Relaxed structures from a DFT study of the 180° domain wall on (11-20) in wurtzite CuBr

They can include metastable forms and reference structures, such as a clean host or a free molecule. Learned potentials proposed many of the starting structures, and made any amorphous part.

The unit cell (CuBr), relaxed in r2SCAN+rVV10:
{"group": "P6_3mc", "cell": {"a": 3.951, "c": 6.55}, "sites": [["Br", "2b", "1/3", "2/3", 0.4348], ["Cu", "2b", "1/3", "2/3", 0.0652]]}

The unit cell (CuBr), relaxed in LDA:
{"group": "P6_3mc", "cell": {"a": 3.876, "c": 6.404}, "sites": [["Br", "2b", "1/3", "2/3", 0.4355], ["Cu", "2b", "1/3", "2/3", 0.0645]]}

The unit cell (CuBr), relaxed in HSE06:
{"group": "P6_3mc", "cell": {"a": 4.049, "c": 6.648}, "sites": [["Br", "2b", "1/3", "2/3", 0.4366], ["Cu", "2b", "1/3", "2/3", 0.0634]]}

The unit cell (CuBr), relaxed in r2SCAN:
{"group": "P6_3mc", "cell": {"a": 3.982, "c": 6.58}, "sites": [["Br", "2b", "1/3", "2/3", 0.4353], ["Cu", "2b", "1/3", "2/3", 0.0647]]}

The unit cell (CuBr), relaxed in PBEsol:
{"group": "P6_3mc", "cell": {"a": 3.936, "c": 6.495}, "sites": [["Br", "2b", "1/3", "2/3", 0.4357], ["Cu", "2b", "1/3", "2/3", 0.0643]]}
